Relaxed structures from a DFT study of the gas-phase ligand exchange MoO2Cl2 + Zn(C2H5)2 → MoO2(C2H5)Cl + Zn(C2H5)Cl

They can include metastable forms and fragments. Learned potentials proposed many of the starting structures.

The products' complex (4 C, 2 Cl, 10 H, 1 Mo, 2 O and 1 Zn atoms, singlet), relaxed in ωB97X-D3(BJ):
20
pbc="F F F"
Mo -0.55 -1.628 -0.147
Cl -1.274 0.468 1.53
Cl -2.804 -1.931 -0.103
O 0.019 -0.316 -1.092
O -0.079 -3 -0.944
Zn -0.474 1.552 -0.251
C 0.687 -1.972 1.516
H 0.986 -1.031 1.996
H 1.578 -2.53 1.194
C -0.23 -2.816 2.409
H -1.092 -2.238 2.775
H -0.609 -3.712 1.888
H 0.323 -3.175 3.292
C -0.047 3.186 -1.229
H 0.42 3.902 -0.532
H -0.999 3.651 -1.54
C 0.855 2.947 -2.447
H 1.828 2.517 -2.158
H 1.063 3.883 -2.995
H 0.399 2.244 -3.163
